Relaxed point defects in SiC (R-3m)

Each is one defect in a periodic cell, named by the atoms that it adds and removes. Nearby atoms may have rearranged, and its site needn't be the most stable one. Unless it was free, the lattice is the bulk crystal's, which may come from another functional.

One interstitial Si atom (C54Si55, charge +3, atomic moments summing to 0.5 μB), loosely relaxed in r2SCAN:
109
Lattice="-4.6191 -8.0005 0 4.6191 -8.0005 0 1.5397 -4.4447 15.4152" pbc="T T T"
Si 0 -16.002 1.169
Si -1.546 -13.334 1.177
Si 1.543 -13.336 1.173
Si -3.082 -10.673 1.177
Si -0.004 -10.671 1.164
Si 3.085 -10.673 1.167
Si -1.539 -7.998 1.173
Si 1.539 -7.995 1.167
Si 0.003 -5.333 1.176
C -0.001 -14.226 1.813
C -1.54 -11.56 1.819
C 1.539 -11.557 1.802
C -3.079 -8.894 1.814
C 0.003 -8.897 1.801
C 3.076 -8.896 1.8
C -1.538 -6.226 1.819
C 1.538 -6.227 1.824
C 0 -3.561 1.824
Si -0.014 -14.215 3.676
Si -1.538 -11.556 3.692
Si 1.54 -11.534 3.666
Si -3.079 -8.906 3.678
Si 0.022 -8.902 3.664
Si 3.058 -8.903 3.664
Si -1.524 -6.214 3.68
Si 1.539 -6.227 3.693
Si -0.002 -3.555 3.694
C -0.01 -16.002 4.305
C 1.54 -13.322 4.308
C 0.002 -10.663 4.342
C 3.078 -10.663 4.343
C -1.528 -8.002 4.305
C 1.541 -8 4.344
C -1.539 -13.331 4.35
C -3.079 -10.664 4.352
C 0.001 -5.33 4.352
Si -0.159 -16.086 6.108
Si 1.54 -13.157 6.112
Si -1.376 -8.088 6.107
Si -1.58 -13.303 6.212
Si -3.076 -10.717 6.214
Si 0.004 -10.668 6.219
Si 3.079 -10.667 6.22
Si 1.541 -8.002 6.219
Si 0.045 -5.305 6.211
C 0.008 -14.221 6.886
C -1.531 -11.553 6.903
C 1.54 -11.521 6.906
C -3.075 -8.888 6.885
C 0.036 -8.914 6.908
C 3.046 -8.913 6.908
C -1.544 -6.223 6.882
C 1.54 -6.237 6.904
C -0.007 -3.552 6.904
Si 1.544 -15.119 7.366
C -1.542 -11.558 8.516
C 1.539 -11.554 8.516
C 4.62 -11.558 8.517
C -0.001 -8.89 8.517
C 3.082 -8.889 8.518
C 1.538 -6.224 8.517
C 1.543 -16.923 8.578
C -0.023 -14.199 8.573
C 3.101 -14.203 8.572
Si -0.005 -12.417 9.198
Si 3.081 -12.418 9.199
Si -1.518 -9.802 9.198
Si 1.539 -9.781 9.188
Si 4.597 -9.801 9.198
Si 0.025 -7.127 9.2
Si 3.052 -7.125 9.2
Si 1.539 -4.446 9.188
Si 1.534 -15.111 9.432
C 0.001 -12.451 11.069
C 3.078 -12.451 11.069
C -1.54 -9.781 11.069
C 1.54 -9.783 11.061
C 4.62 -9.782 11.069
C -0.002 -7.116 11.07
C 3.081 -7.116 11.07
C 1.54 -4.449 11.062
C 1.539 -15.116 11.199
Si 1.54 -16.926 11.748
Si -0.03 -14.206 11.749
Si 3.109 -14.206 11.749
Si -1.542 -11.558 11.708
Si 1.539 -11.554 11.711
Si 4.623 -11.558 11.708
Si 0.003 -8.893 11.711
Si 3.077 -8.892 11.712
Si 1.54 -6.219 11.709
C 1.54 -16.897 13.614
C -0.009 -14.216 13.614
C 3.088 -14.216 13.615
C -1.539 -11.553 13.589
C 1.54 -11.553 13.592
C 4.62 -11.553 13.589
C 0 -8.887 13.591
C 3.081 -8.886 13.592
C 1.541 -6.22 13.59
Si 1.539 -15.114 14.227
Si -0.002 -12.438 14.23
Si 3.081 -12.437 14.229
Si -1.534 -9.784 14.231
Si 1.54 -9.779 14.224
Si 4.613 -9.784 14.232
Si 0.008 -7.116 14.229
Si 3.073 -7.115 14.233
Si 1.54 -4.445 14.22

One interstitial Si atom (C54Si55, charge -1, atomic moments summing to 0.4 μB), loosely relaxed in r2SCAN:
109
Lattice="-4.6191 -8.0005 0 4.6191 -8.0005 0 1.5397 -4.4447 15.4152" pbc="T T T"
Si -1.56 -11.888 0.389
Si 3.078 -5.964 0.969
Si -0.019 -15.962 1.191
Si 1.507 -13.287 1.211
Si 3.075 -10.642 1.211
Si 1.552 -7.965 1.191
Si -1.544 -7.943 1.226
Si 0.031 -5.284 1.21
Si -3.177 -10.488 1.283
Si 0.085 -10.496 1.28
C -1.541 -6.159 1.84
C 0.046 -14.229 1.894
C 1.533 -11.515 1.88
C 3.076 -8.879 1.862
C -3.114 -8.766 1.891
C 0.026 -8.771 1.886
C 1.489 -6.23 1.893
C -0.005 -3.514 1.882
C -1.545 -11.136 2.013
Si -0.01 -14.187 3.747
Si -1.543 -6.187 3.734
Si 1.542 -6.187 3.747
Si -1.546 -11.482 3.776
Si 1.534 -11.526 3.762
Si 3.076 -8.864 3.75
Si -3.091 -8.837 3.761
Si 0.004 -8.839 3.758
Si -0.005 -3.525 3.762
C -0.016 -15.961 4.395
C -1.543 -13.283 4.368
C 1.536 -13.304 4.381
C -3.1 -10.618 4.406
C 0.011 -10.618 4.403
C 3.075 -10.638 4.391
C -1.543 -7.96 4.387
C 1.548 -7.962 4.393
C -0.003 -5.303 4.381
Si -0.009 -15.982 6.267
Si -1.543 -13.311 6.252
Si 1.537 -13.318 6.26
Si 3.076 -10.65 6.266
Si -3.09 -10.643 6.271
Si 0.004 -10.642 6.268
Si -1.543 -7.978 6.263
Si 1.542 -7.981 6.264
Si -0.004 -5.319 6.259
C -0.006 -14.208 6.912
C -1.542 -11.539 6.906
C 1.535 -11.545 6.913
C -3.084 -8.873 6.918
C -0.002 -8.873 6.915
C 3.075 -8.88 6.92
C -1.544 -6.211 6.912
C 1.539 -6.209 6.907
C -0.004 -3.547 6.916
C 1.539 -16.895 8.537
C -0.001 -14.227 8.533
C 3.078 -14.232 8.53
C -1.537 -11.561 8.525
C 1.538 -11.563 8.53
C 4.618 -11.568 8.536
C 0 -8.893 8.532
C 3.079 -8.897 8.539
C 1.542 -6.231 8.527
Si 1.536 -15.123 9.185
Si -0.001 -12.455 9.184
Si 3.069 -12.463 9.174
Si -1.536 -9.791 9.18
Si 1.535 -9.793 9.183
Si 4.619 -9.793 9.181
Si 0 -7.123 9.183
Si 3.081 -7.123 9.185
Si 1.549 -4.462 9.171
C 3.061 -12.485 11.041
C 1.557 -4.484 11.039
C 1.534 -15.141 11.063
C -0.001 -12.468 11.065
C -1.532 -9.808 11.056
C 1.532 -9.809 11.058
C 4.619 -9.82 11.057
C -0.001 -7.139 11.06
C 3.084 -7.142 11.064
Si 4.619 -11.626 11.636
Si 1.548 -16.92 11.68
Si 3.075 -14.254 11.701
Si 0 -14.241 11.71
Si -1.539 -11.579 11.701
Si 1.538 -11.581 11.701
Si 0 -8.911 11.702
Si 3.073 -8.921 11.68
Si 1.543 -6.254 11.7
C 4.62 -11.686 13.472
C 3.075 -8.951 13.55
C 1.547 -16.95 13.551
C 3.06 -14.276 13.573
C -0.001 -14.216 13.581
C -1.543 -11.58 13.595
C 1.543 -11.58 13.597
C 0.001 -8.913 13.597
C 1.559 -6.276 13.573
Si 4.623 -9.941 14.078
Si -0.002 -12.467 14.24
Si 3.081 -12.507 14.212
Si -1.548 -9.801 14.231
Si 1.549 -9.8 14.232
Si -0.001 -7.13 14.223
Si 1.537 -4.507 14.214
Si 1.491 -15.16 14.281
Si 3.126 -7.158 14.281

One interstitial C atom (C55Si54, charge +2), loosely relaxed in r2SCAN:
109
Lattice="-4.6191 -8.0005 0 4.6191 -8.0005 0 1.5397 -4.4447 15.4152" pbc="T T T"
Si -0.02 -10.681 1.146
Si -0.023 -16.017 1.15
Si -1.567 -13.342 1.16
Si 1.52 -13.348 1.157
Si -3.097 -10.691 1.162
Si 3.07 -10.677 1.161
Si -1.558 -8.015 1.157
Si 1.53 -8.009 1.159
Si -0.019 -5.347 1.167
C -0.031 -14.244 1.779
C -1.555 -11.572 1.808
C 1.522 -11.565 1.773
C -3.107 -8.914 1.777
C -0.009 -8.909 1.774
C 3.062 -8.906 1.804
C -1.559 -6.24 1.803
C 1.515 -6.236 1.815
C -0.019 -3.58 1.815
Si 1.509 -11.546 3.646
Si -3.125 -8.932 3.649
Si -0.006 -8.923 3.646
Si -0.057 -14.247 3.65
Si -1.563 -11.572 3.688
Si 3.058 -8.906 3.689
Si -1.584 -6.251 3.686
Si 1.51 -6.25 3.696
Si -0.034 -3.574 3.698
C 1.462 -13.316 4.229
C -1.564 -8.07 4.229
C -0.018 -16.012 4.323
C -1.576 -13.348 4.338
C -3.111 -10.692 4.338
C -0.02 -10.677 4.329
C 3.051 -10.684 4.331
C 1.513 -8.019 4.332
C -0.044 -5.361 4.372
Si 1.31 -13.272 6.06
Si -1.613 -8.233 6.063
Si -0.044 -16.041 6.205
Si -1.559 -13.335 6.215
Si -3.097 -10.697 6.218
Si -0.012 -10.672 6.215
Si 3.054 -10.688 6.213
Si 1.52 -8.024 6.213
Si 0.141 -5.264 6.233
C -1.994 -6.48 6.384
C -0.06 -14.271 6.892
C -1.549 -11.57 6.881
C 1.528 -11.591 6.882
C -3.144 -8.948 6.882
C -0.033 -8.882 6.881
C 3.046 -8.922 6.881
C 1.562 -6.26 6.924
C -0.022 -3.55 6.918
C -1.221 -6.045 7.358
C 1.574 -16.86 8.486
C 0.033 -14.203 8.491
C 1.567 -11.561 8.501
C -1.517 -11.54 8.5
C 4.658 -11.52 8.516
C 0.006 -8.865 8.501
C 3.097 -8.877 8.498
C 1.586 -6.209 8.523
C 3.192 -14.16 8.754
Si 1.554 -15.101 9.193
Si 0.02 -12.431 9.167
Si -1.521 -9.765 9.166
Si 1.553 -9.77 9.161
Si 4.648 -9.745 9.169
Si 3.118 -7.106 9.172
Si 1.572 -4.426 9.182
Si 3.13 -12.337 9.261
Si 0.116 -7.126 9.26
C 0.014 -12.443 11.048
C -1.528 -9.772 11.047
C 1.549 -9.777 11.044
C 4.634 -9.77 11.046
C 3.099 -7.109 11.048
C 1.557 -15.106 11.062
C 3.093 -12.418 11.103
C 0.035 -7.117 11.103
C 1.551 -4.442 11.056
Si 1.553 -16.885 11.691
Si 0.012 -14.215 11.692
Si 3.098 -14.213 11.707
Si -1.527 -11.549 11.685
Si 1.541 -11.542 11.704
Si 4.643 -11.537 11.708
Si 0.014 -8.896 11.704
Si 3.09 -8.884 11.684
Si 1.569 -6.213 11.707
C 1.542 -16.887 13.576
C 0.002 -14.219 13.576
C 3.085 -14.217 13.589
C -1.537 -11.552 13.571
C 1.538 -11.551 13.584
C 4.628 -11.547 13.585
C 0.003 -8.89 13.585
C 3.078 -8.888 13.569
C 1.55 -6.217 13.586
Si 1.538 -15.114 14.204
Si -0.003 -12.444 14.211
Si 3.083 -12.438 14.212
Si -1.54 -9.782 14.21
Si 1.541 -9.78 14.217
Si 4.616 -9.774 14.21
Si 0.008 -7.114 14.21
Si 3.083 -7.119 14.209
Si 1.544 -4.443 14.209

One interstitial C atom (C55Si54, charge -2), relaxed in r2SCAN:
109
Lattice="-4.6191 -8.0005 0 4.6191 -8.0005 0 1.5397 -4.4447 15.4152" pbc="T T T"
Si 0.012 -15.988 1.189
Si -1.537 -13.311 1.167
Si 1.54 -13.307 1.159
Si 0.004 -10.656 1.17
Si 3.081 -10.651 1.18
Si -3.078 -10.643 1.197
Si -1.541 -7.982 1.191
Si 1.542 -7.98 1.175
Si 0.003 -5.31 1.175
C 0.005 -14.199 1.798
C -1.533 -11.543 1.814
C 1.542 -11.54 1.819
C -3.074 -8.875 1.842
C 0.01 -8.881 1.799
C 3.078 -8.876 1.807
C -1.54 -6.192 1.796
C 1.542 -6.205 1.817
C -0.003 -3.54 1.818
Si 0.001 -14.193 3.692
Si -1.548 -11.536 3.719
Si 1.544 -11.53 3.721
Si 0.019 -8.863 3.69
Si 3.085 -8.864 3.699
Si -1.522 -6.183 3.687
Si 1.546 -6.197 3.717
Si 0.022 -3.531 3.722
Si -3.064 -8.88 3.771
C -0.021 -15.95 4.287
C -1.531 -13.311 4.339
C 1.547 -13.307 4.336
C -3.07 -10.677 4.349
C 0.001 -10.636 4.341
C 3.089 -10.637 4.345
C 1.553 -7.973 4.334
C -1.481 -7.938 4.261
C 0.008 -5.301 4.345
Si -1.486 -7.896 6.139
Si -0.003 -15.921 6.174
Si -1.525 -13.302 6.242
Si 1.545 -13.295 6.239
Si -0.017 -10.631 6.246
Si 3.097 -10.631 6.247
Si 1.553 -7.968 6.234
Si 0.005 -5.28 6.249
Si -3.064 -10.613 6.343
C -3.036 -8.714 6.469
C 0.003 -14.179 6.886
C -1.51 -11.572 6.894
C 1.54 -11.509 6.887
C 3.102 -8.853 6.883
C -0.001 -8.84 6.866
C -1.523 -6.159 6.882
C 1.545 -6.194 6.885
C -0.012 -3.532 6.905
C -2.865 -9.45 7.733
C -0.008 -14.202 8.51
C 3.067 -14.202 8.506
C -1.523 -11.594 8.514
C 1.53 -11.543 8.518
C 4.604 -11.546 8.531
C -0.022 -8.86 8.496
C 3.063 -8.885 8.508
C 1.529 -6.214 8.518
C 1.43 -16.8 9.019
Si -1.589 -9.77 9.087
Si 1.517 -15.045 9.231
Si -0.014 -12.446 9.162
Si 3.076 -12.44 9.163
Si 1.512 -9.761 9.152
Si 4.573 -9.774 9.243
Si -0.025 -7.108 9.156
Si 3.083 -7.109 9.16
Si 1.54 -4.434 9.157
C 1.529 -15.069 11.118
C -0.003 -12.449 11.064
C 3.067 -12.449 11.067
C -1.509 -9.808 11.072
C 1.528 -9.771 11.054
C 4.552 -9.814 11.137
C -0.015 -7.111 11.058
C 3.077 -7.112 11.064
C 1.532 -4.44 11.064
Si 1.537 -16.901 11.62
Si -0.009 -14.209 11.712
Si 3.071 -14.212 11.707
Si 4.602 -11.564 11.713
Si -1.536 -11.547 11.692
Si 1.53 -11.548 11.684
Si -0.017 -8.896 11.683
Si 3.06 -8.888 11.709
Si 1.532 -6.216 11.681
C 1.537 -16.878 13.558
C -0.012 -14.206 13.606
C 3.082 -14.206 13.601
C 4.619 -11.555 13.607
C -1.544 -11.549 13.595
C 1.536 -11.54 13.586
C 0 -8.871 13.586
C 3.067 -8.868 13.602
C 1.536 -6.21 13.584
Si 1.536 -15.112 14.212
Si -0.007 -12.432 14.235
Si 3.076 -12.432 14.232
Si -1.549 -9.763 14.205
Si 1.534 -9.764 14.225
Si 4.621 -9.765 14.209
Si 0.001 -7.101 14.225
Si 3.07 -7.096 14.239
Si 1.542 -4.442 14.237

One interstitial C atom (C55Si54, charge +1, atomic moments summing to 0.5 μB), loosely relaxed in r2SCAN:
109
Lattice="-4.6191 -8.0005 0 4.6191 -8.0005 0 1.5397 -4.4447 15.4152" pbc="T T T"
Si -0.025 -16.018 1.147
Si -0.019 -10.681 1.149
Si -1.568 -13.343 1.163
Si 1.522 -13.35 1.168
Si -3.099 -10.69 1.162
Si 3.068 -10.676 1.158
Si -1.559 -8.012 1.167
Si 1.528 -8.009 1.16
Si -0.023 -5.348 1.177
C -0.033 -14.246 1.78
C -1.556 -11.571 1.806
C 1.523 -11.563 1.777
C -3.111 -8.914 1.778
C -0.009 -8.91 1.777
C 3.061 -8.906 1.804
C -1.56 -6.24 1.822
C 1.514 -6.238 1.817
C -0.021 -3.577 1.816
Si -0.056 -14.243 3.654
Si -1.565 -11.572 3.691
Si 1.506 -11.552 3.653
Si -3.123 -8.929 3.653
Si -0.011 -8.922 3.654
Si 3.055 -8.904 3.692
Si -1.582 -6.25 3.724
Si 1.503 -6.241 3.704
Si -0.032 -3.577 3.703
C 1.456 -13.316 4.241
C -1.567 -8.078 4.241
C -0.02 -16.011 4.32
C -1.577 -13.347 4.335
C -3.11 -10.689 4.333
C -0.021 -10.678 4.327
C 3.05 -10.682 4.328
C 1.509 -8.014 4.329
C -0.037 -5.35 4.39
Si 1.327 -13.301 6.081
Si -1.622 -8.215 6.085
Si -0.039 -16.028 6.209
Si -1.565 -13.344 6.219
Si -3.097 -10.681 6.219
Si -0.008 -10.678 6.217
Si 3.062 -10.68 6.213
Si 1.512 -8.012 6.214
Si 0.133 -5.238 6.267
C -1.961 -6.483 6.393
C -0.07 -14.252 6.879
C -1.549 -11.569 6.873
C 1.537 -11.595 6.875
C -3.139 -8.946 6.877
C -0.033 -8.891 6.875
C 3.043 -8.911 6.873
C 1.563 -6.251 6.908
C 0.001 -3.51 6.902
C -1.166 -5.983 7.356
C 1.566 -16.873 8.487
C 0.033 -14.21 8.488
C 1.567 -11.563 8.5
C -1.515 -11.543 8.499
C 4.656 -11.525 8.513
C 0.007 -8.865 8.501
C 3.095 -8.881 8.497
C 1.587 -6.21 8.519
C 3.18 -14.173 8.741
Si 1.554 -15.111 9.173
Si 0.022 -12.439 9.16
Si 3.13 -12.358 9.246
Si -1.522 -9.768 9.16
Si 1.554 -9.774 9.155
Si 4.646 -9.754 9.162
Si 0.108 -7.122 9.248
Si 3.119 -7.108 9.164
Si 1.572 -4.43 9.172
C 0.013 -12.447 11.045
C -1.529 -9.776 11.045
C 1.547 -9.781 11.043
C 4.633 -9.772 11.047
C 3.098 -7.113 11.047
C 1.552 -15.112 11.055
C 3.092 -12.42 11.098
C 0.035 -7.124 11.098
C 1.55 -4.445 11.053
Si 1.551 -16.886 11.688
Si 0.012 -14.219 11.689
Si 3.095 -14.217 11.696
Si -1.528 -11.552 11.682
Si 1.541 -11.545 11.701
Si 4.639 -11.54 11.702
Si 0.013 -8.899 11.701
Si 3.088 -8.888 11.681
Si 1.567 -6.218 11.702
C 1.542 -16.89 13.577
C 0.001 -14.221 13.576
C 3.084 -14.22 13.582
C -1.539 -11.555 13.57
C 1.537 -11.553 13.584
C 4.627 -11.55 13.581
C 0.001 -8.891 13.584
C 3.077 -8.89 13.568
C 1.548 -6.219 13.58
Si 1.538 -15.116 14.206
Si -0.004 -12.446 14.213
Si 3.083 -12.442 14.213
Si -1.539 -9.786 14.215
Si 1.538 -9.782 14.218
Si 4.615 -9.777 14.211
Si 0.007 -7.114 14.214
Si 3.08 -7.12 14.211
Si 1.542 -4.446 14.212

One interstitial C atom (C55Si54, charge -1, atomic moments summing to 0.5 μB), loosely relaxed in r2SCAN:
109
Lattice="-4.6191 -8.0005 0 4.6191 -8.0005 0 1.5397 -4.4447 15.4152" pbc="T T T"
Si 0.01 -15.988 1.187
Si -1.538 -13.313 1.171
Si 1.542 -13.306 1.166
Si 0.007 -10.654 1.172
Si 3.082 -10.651 1.176
Si -3.077 -10.644 1.191
Si -1.539 -7.982 1.188
Si 1.542 -7.979 1.175
Si 0.004 -5.311 1.174
C 0.006 -14.2 1.797
C -1.531 -11.542 1.808
C 1.545 -11.539 1.819
C -3.074 -8.875 1.833
C 0.011 -8.88 1.799
C 3.078 -8.877 1.805
C -1.537 -6.194 1.797
C 1.542 -6.205 1.818
C -0.001 -3.541 1.814
Si 0.003 -14.192 3.687
Si -1.538 -11.541 3.706
Si 1.548 -11.532 3.717
Si -3.064 -8.878 3.749
Si 0.022 -8.866 3.686
Si 3.083 -8.865 3.695
Si -1.523 -6.182 3.682
Si 1.549 -6.198 3.715
Si 0.021 -3.534 3.711
C -0.02 -15.952 4.284
C -1.528 -13.312 4.339
C 1.548 -13.309 4.337
C -3.064 -10.68 4.328
C 0.005 -10.638 4.338
C 3.094 -10.637 4.342
C 1.552 -7.975 4.339
C -1.484 -7.942 4.258
C 0.009 -5.302 4.344
Si -1.477 -7.899 6.124
Si -0.017 -15.907 6.164
Si -1.521 -13.302 6.238
Si 1.549 -13.294 6.234
Si 0.002 -10.637 6.237
Si 3.105 -10.626 6.24
Si 1.552 -7.97 6.236
Si 0.013 -5.277 6.242
Si -3.034 -10.626 6.279
C -3.048 -8.724 6.443
C 0.006 -14.176 6.889
C -1.5 -11.567 6.891
C 1.554 -11.512 6.886
C -0.005 -8.851 6.872
C 3.106 -8.85 6.89
C -1.521 -6.167 6.882
C 1.547 -6.193 6.885
C 0.011 -3.514 6.901
C -2.874 -9.405 7.697
C -0.019 -14.204 8.51
C 3.06 -14.213 8.508
C -1.531 -11.586 8.51
C 1.53 -11.545 8.517
C 4.609 -11.539 8.527
C -0.042 -8.875 8.503
C 3.058 -8.881 8.519
C 1.521 -6.217 8.516
C 1.434 -16.83 8.969
Si 1.503 -15.044 9.229
Si -0.015 -12.447 9.165
Si 3.072 -12.441 9.166
Si -1.582 -9.803 9.157
Si 1.506 -9.766 9.16
Si -0.028 -7.111 9.163
Si 3.069 -7.105 9.167
Si 1.534 -4.438 9.164
Si 4.543 -9.792 9.277
C 1.528 -15.077 11.113
C -0.005 -12.446 11.063
C 3.069 -12.445 11.065
C -1.517 -9.801 11.091
C 1.526 -9.77 11.058
C 4.558 -9.801 11.146
C -0.016 -7.109 11.061
C 3.074 -7.108 11.065
C 1.531 -4.437 11.065
Si 1.535 -16.894 11.666
Si -0.011 -14.208 11.714
Si 3.071 -14.21 11.709
Si -1.538 -11.552 11.703
Si 4.603 -11.562 11.72
Si 1.529 -11.547 11.689
Si -0.011 -8.889 11.697
Si 3.053 -8.88 11.719
Si 1.53 -6.214 11.686
C 1.536 -16.875 13.577
C -0.011 -14.205 13.604
C 3.081 -14.205 13.6
C 4.617 -11.552 13.607
C -1.545 -11.547 13.599
C 1.536 -11.539 13.585
C -0.001 -8.87 13.591
C 3.065 -8.867 13.605
C 1.534 -6.208 13.584
Si 1.537 -15.105 14.22
Si -0.004 -12.431 14.235
Si 3.074 -12.431 14.232
Si -1.547 -9.763 14.216
Si 1.533 -9.765 14.23
Si 4.616 -9.765 14.218
Si -0.001 -7.099 14.229
Si 3.069 -7.094 14.239
Si 1.539 -4.44 14.236

Si in place of one C atom (C53Si55, charge +2), loosely relaxed in r2SCAN:
108
Lattice="-4.6191 -8.0005 0 4.6191 -8.0005 0 1.5397 -4.4447 15.4152" pbc="T T T"
Si -0.002 -16.002 1.167
Si -1.54 -13.331 1.179
Si 1.545 -13.337 1.166
Si -3.078 -10.669 1.18
Si 0 -10.668 1.18
Si 3.078 -10.664 1.168
Si -1.54 -7.996 1.167
Si 1.541 -8.002 1.17
Si -0.005 -5.336 1.168
C 0.005 -14.228 1.805
C -1.54 -11.56 1.832
C 1.545 -11.564 1.804
C -3.08 -8.886 1.805
C -0.001 -8.887 1.806
C 3.079 -8.892 1.82
C -1.54 -6.227 1.818
C 1.533 -6.228 1.805
C -0.007 -3.562 1.803
Si 0.016 -14.231 3.675
Si -1.539 -11.55 3.714
Si 1.553 -11.56 3.675
Si -3.081 -8.877 3.676
Si 0.001 -8.877 3.677
Si 3.078 -8.891 3.697
Si -1.541 -6.226 3.7
Si 1.523 -6.231 3.675
Si -0.016 -3.56 3.673
C -1.541 -13.365 4.304
C 1.538 -13.329 4.344
C -3.113 -10.651 4.298
C 3.079 -10.664 4.35
C 0.032 -10.65 4.297
C -1.541 -8.003 4.345
C 0 -5.329 4.343
C 0 -15.997 4.351
C 1.538 -7.996 4.351
Si -1.547 -13.563 6.129
Si -3.282 -10.583 6.136
Si 0.2 -10.575 6.14
Si -0.007 -16.008 6.221
Si 1.556 -13.327 6.219
Si 3.079 -10.674 6.228
Si -1.536 -7.994 6.221
Si 1.541 -8.003 6.224
Si -0.016 -5.33 6.218
C 0.028 -14.215 6.933
C 1.593 -11.549 6.91
C 3.08 -8.875 6.908
C -3.082 -8.835 6.931
C 0.013 -8.832 6.923
C -1.54 -6.215 6.904
C 1.514 -6.22 6.927
C -0.049 -3.55 6.911
Si -1.534 -11.519 6.999
C 1.534 -16.903 8.505
C -0.002 -14.237 8.504
C 3.08 -14.234 8.506
C 1.541 -11.564 8.507
C 4.618 -11.563 8.507
C 0.005 -8.903 8.505
C 3.08 -8.896 8.509
C 1.54 -6.235 8.505
C -1.543 -11.584 8.768
Si 1.548 -15.109 9.194
Si 0.035 -12.452 9.244
Si 3.081 -12.444 9.188
Si 1.545 -9.78 9.191
Si 4.615 -9.78 9.192
Si -1.535 -9.747 9.242
Si -0.002 -7.111 9.191
Si 3.079 -7.114 9.194
Si 1.508 -4.454 9.243
C 1.542 -15.115 11.063
C 0.023 -12.459 11.099
C 3.081 -12.448 11.063
C -1.537 -9.761 11.095
C 1.54 -9.783 11.064
C 4.622 -9.782 11.065
C 0.001 -7.115 11.062
C 3.081 -7.11 11.065
C 1.519 -4.459 11.1
Si 1.537 -16.885 11.719
Si 0.006 -14.229 11.72
Si 3.081 -14.222 11.706
Si -1.539 -11.559 11.709
Si 1.549 -11.557 11.719
Si 4.613 -11.556 11.72
Si 0.007 -8.884 11.718
Si 3.081 -8.888 11.704
Si 1.537 -6.228 11.72
C 1.537 -16.885 13.598
C 0.001 -14.226 13.598
C 3.08 -14.221 13.588
C -1.539 -11.554 13.589
C 1.546 -11.551 13.597
C 4.617 -11.55 13.597
C 0.005 -8.884 13.595
C 3.081 -8.885 13.588
C 1.542 -6.225 13.597
Si 1.541 -15.112 14.232
Si 0.002 -12.445 14.222
Si 3.082 -12.447 14.227
Si -1.538 -9.779 14.222
Si 1.543 -9.778 14.226
Si 4.617 -9.776 14.231
Si 0 -7.11 14.227
Si 3.081 -7.116 14.233
Si 1.539 -4.446 14.224

Si in place of one C atom (C53Si55, charge +1, atomic moments summing to 0.6 μB), loosely relaxed in r2SCAN:
108
Lattice="-4.6191 -8.0005 0 4.6191 -8.0005 0 1.5397 -4.4447 15.4152" pbc="T T T"
Si -0.002 -16.002 1.169
Si -1.541 -13.331 1.181
Si 1.545 -13.336 1.168
Si -3.078 -10.669 1.181
Si -0.001 -10.667 1.183
Si 3.078 -10.664 1.172
Si -1.539 -7.995 1.168
Si 1.541 -8.002 1.173
Si -0.005 -5.335 1.17
C 0.006 -14.228 1.804
C -1.54 -11.559 1.832
C 1.545 -11.563 1.806
C -3.079 -8.887 1.805
C -0.002 -8.886 1.807
C 3.079 -8.892 1.822
C -1.54 -6.226 1.819
C 1.533 -6.228 1.805
C -0.007 -3.562 1.805
Si 0.012 -14.23 3.682
Si -1.539 -11.552 3.722
Si 1.552 -11.559 3.683
Si -3.083 -8.878 3.683
Si 0.002 -8.878 3.685
Si 3.078 -8.889 3.707
Si -1.541 -6.224 3.707
Si 1.527 -6.231 3.682
Si -0.014 -3.559 3.682
C 0.001 -15.995 4.35
C -1.541 -13.362 4.301
C 1.537 -13.329 4.342
C 3.079 -10.664 4.349
C -3.11 -10.65 4.3
C 0.03 -10.649 4.3
C -1.541 -8.002 4.343
C 0.002 -5.328 4.341
C 1.538 -7.995 4.351
Si -1.545 -13.545 6.145
Si -0.001 -15.998 6.233
Si 1.551 -13.326 6.227
Si 3.079 -10.67 6.236
Si -3.271 -10.573 6.151
Si 0.189 -10.568 6.154
Si -1.537 -7.993 6.228
Si 1.537 -7.995 6.235
Si -0.01 -5.328 6.226
C 0.031 -14.236 6.915
C 1.59 -11.554 6.903
C 3.079 -8.88 6.897
C -3.092 -8.838 6.914
C 0.018 -8.838 6.91
C -1.54 -6.218 6.896
C 1.51 -6.238 6.911
C -0.05 -3.555 6.902
Si -1.535 -11.533 7.004
C 1.538 -16.899 8.51
C -0.001 -14.23 8.509
C 3.081 -14.229 8.512
C 1.541 -11.56 8.513
C 4.62 -11.56 8.512
C 0.003 -8.898 8.511
C 3.081 -8.893 8.512
C 1.542 -6.228 8.51
C -1.541 -11.573 8.79
Si 1.543 -15.115 9.182
Si 0.029 -12.458 9.235
Si 3.081 -12.447 9.18
Si -1.536 -9.756 9.233
Si 1.543 -9.782 9.182
Si 4.618 -9.783 9.182
Si 0.001 -7.115 9.181
Si 3.08 -7.116 9.182
Si 1.513 -4.459 9.234
C 1.541 -15.116 11.063
C 0.024 -12.461 11.1
C 3.081 -12.448 11.063
C -1.538 -9.76 11.098
C 1.539 -9.783 11.065
C 4.623 -9.783 11.064
C 0.001 -7.115 11.063
C 3.081 -7.11 11.064
C 1.518 -4.461 11.102
Si 1.538 -16.884 11.713
Si 0.006 -14.229 11.714
Si 3.081 -14.223 11.7
Si -1.539 -11.558 11.7
Si 1.549 -11.557 11.713
Si 4.613 -11.556 11.714
Si 0.005 -8.883 11.712
Si 3.081 -8.888 11.697
Si 1.537 -6.228 11.714
C 1.538 -16.885 13.597
C 0.001 -14.224 13.598
C 3.08 -14.22 13.587
C -1.539 -11.554 13.587
C 1.546 -11.551 13.596
C 4.617 -11.55 13.597
C 0.005 -8.884 13.595
C 3.08 -8.886 13.586
C 1.542 -6.225 13.597
Si 1.541 -15.113 14.231
Si 0.001 -12.444 14.221
Si 3.082 -12.447 14.226
Si -1.537 -9.78 14.222
Si 1.543 -9.777 14.227
Si 4.617 -9.776 14.23
Si 0 -7.11 14.226
Si 3.081 -7.116 14.231
Si 1.539 -4.446 14.222
